Relaxed surfaces of LaZrF7 (P21)

Miller indices refer to the conventional cell with roughly a = 6.3 Å, b = 5.9 Å, c = 8.5 Å, beta = 102.1°. A slab's termination, or an adsorbate's site, needn't be the most stable one. Unless it was free, the lattice is the bulk crystal's, which may come from another functional.

A (001) slab (28 F, 4 La and 4 Zr atoms), relaxed in r2SCAN:
36
Lattice="5.9103 0 0 0 6.3602 0 0 0 32.6063" pbc="T T F"
F 3.029 2.535 7.815
F 1.385 1.035 9.644
Zr 2.9 2.419 9.712
F 4.286 0.909 9.755
F 1.456 3.87 9.814
F 4.282 3.917 9.978
La 0.004 5.636 10.63
F 2.824 2.221 11.775
F 1.914 5.916 11.912
F 4.917 0.303 12.409
F 5.781 4.012 12.451
La 2.949 0.674 13.669
F 1.358 2.455 14.283
F 4.48 2.396 14.39
Zr 5.842 3.883 14.468
F 1.244 5.409 14.534
F 4.273 5.15 14.568
F 2.938 0.781 16.141
F 5.893 3.728 16.466
F 1.318 5.719 18.038
Zr 2.887 0.626 18.138
F 4.199 5.46 18.072
F 1.525 2.113 18.216
F 4.313 2.054 18.323
La 5.904 3.835 18.937
F 2.826 0.497 20.156
F 1.962 4.206 20.197
F 4.869 4.953 20.694
F 5.779 2.288 20.831
La 2.959 5.233 21.976
F 1.327 0.591 22.628
F 4.412 0.639 22.792
Zr 5.856 2.09 22.894
F 1.33 3.6 22.852
F 4.34 3.474 22.962
F 0.074 1.974 24.791
